Relaxed structures: Na2ZnSiSe4

In Na2ZnSiSe4, every Se atom was replaced by S or Te. Each began in the structure of Na2ZnSiSe4, and the atoms and the lattice relaxed within its symmetry.

Na2ZnSiSe4 (I-4), relaxed in r2SCAN (our DFT code):
{"group": "I-4", "cell": {"a": 6.621, "c": 9.35}, "sites": [["Na", "2a", 0, 0, 0], ["Na", "2d", 0, 0.5, 0.75], ["Se", "8g", 0.1834, 0.2698, 0.3766], ["Si", "2c", 0, 0.5, 0.25], ["Zn", "2b", 0, 0, 0.5]]}

Na2ZnSiSe4 (I-4), relaxed in SCAN+rVV10 (VASP):
{"group": "I-4", "cell": {"a": 6.623, "c": 9.066}, "sites": [["Na", "2a", 0, 0, 0], ["Na", "2d", 0, 0.5, 0.75], ["Se", "8g", 0.1853, 0.2699, 0.3781], ["Si", "2c", 0, 0.5, 0.25], ["Zn", "2b", 0, 0, 0.5]]}

Na2ZnSiSe4 (I-4), relaxed in LDA (CP2K):
{"group": "I-4", "cell": {"a": 6.58, "c": 8.96}, "sites": [["Na", "2a", 0, 0, 0], ["Na", "2d", 0, 0.5, 0.75], ["Se", "8g", 0.1865, 0.2692, 0.3793], ["Si", "2c", 0, 0.5, 0.25], ["Zn", "2b", 0, 0, 0.5]]}

Na2ZnSiS4 (I-4), relaxed in SCAN+rVV10 (VASP):
{"group": "I-4", "cell": {"a": 6.269, "c": 8.714}, "sites": [["Na", "2a", 0, 0, 0], ["Na", "2d", 0, 0.5, 0.75], ["S", "8g", 0.1805, 0.2718, 0.3752], ["Si", "2c", 0, 0.5, 0.25], ["Zn", "2b", 0, 0, 0.5]]}

Na2ZnSiS4 (I-4), relaxed in LDA (CP2K):
{"group": "I-4", "cell": {"a": 6.245, "c": 8.556}, "sites": [["Na", "2a", 0, 0, 0], ["Na", "2d", 0, 0.5, 0.75], ["S", "8g", 0.1807, 0.2711, 0.3767], ["Si", "2c", 0, 0.5, 0.25], ["Zn", "2b", 0, 0, 0.5]]}

Na2ZnSiTe4 (I-4), relaxed in SCAN+rVV10 (VASP):
{"group": "I-4", "cell": {"a": 7.163, "c": 9.919}, "sites": [["Na", "2a", 0, 0, 0], ["Na", "2d", 0, 0.5, 0.75], ["Si", "2c", 0, 0.5, 0.25], ["Te", "8g", 0.1886, 0.265, 0.3802], ["Zn", "2b", 0, 0, 0.5]]}

Na2ZnSiTe4 (I-4), relaxed in LDA (CP2K):
{"group": "I-4", "cell": {"a": 7.102, "c": 9.766}, "sites": [["Na", "2a", 0, 0, 0], ["Na", "2d", 0, 0.5, 0.75], ["Si", "2c", 0, 0.5, 0.25], ["Te", "8g", 0.1911, 0.2648, 0.3811], ["Zn", "2b", 0, 0, 0.5]]}

Na2ZnSiS4 (I-4), held on the lattice of Na2ZnSiSe4, relaxed in r2SCAN (our DFT code):
{"group": "I-4", "cell": {"a": 6.621, "c": 9.349}, "sites": [["Na", "2a", 0, 0, 0], ["Na", "2d", 0, 0.5, 0.75], ["S", "8g", 0.1609, 0.2755, 0.3747], ["Si", "2c", 0, 0.5, 0.25], ["Zn", "2b", 0, 0, 0.5]]}

Na2ZnSiS4 (I-4), held on the lattice of Na2ZnSiSe4, relaxed in PBEsol (our DFT code):
{"group": "I-4", "cell": {"a": 6.652, "c": 9.089}, "sites": [["Na", "2a", 0, 0, 0], ["Na", "2d", 0, 0.5, 0.75], ["S", "8g", 0.1603, 0.2749, 0.3769], ["Si", "2c", 0, 0.5, 0.25], ["Zn", "2b", 0, 0, 0.5]]}

Na2ZnSiS4 (I-4), held on the lattice of Na2ZnSiSe4, relaxed in SCAN+rVV10 (VASP):
{"group": "I-4", "cell": {"a": 6.624, "c": 9.062}, "sites": [["Na", "2a", 0, 0, 0], ["Na", "2d", 0, 0.5, 0.75], ["S", "8g", 0.1624, 0.2763, 0.3768], ["Si", "2c", 0, 0.5, 0.25], ["Zn", "2b", 0, 0, 0.5]]}

Na2ZnSiS4 (I-4), held on the lattice of Na2ZnSiSe4, relaxed in LDA (CP2K):
{"group": "I-4", "cell": {"a": 6.58, "c": 8.961}, "sites": [["Na", "2a", 0, 0, 0], ["Na", "2d", 0, 0.5, 0.75], ["S", "8g", 0.1627, 0.2748, 0.3778], ["Si", "2c", 0, 0.5, 0.25], ["Zn", "2b", 0, 0, 0.5]]}
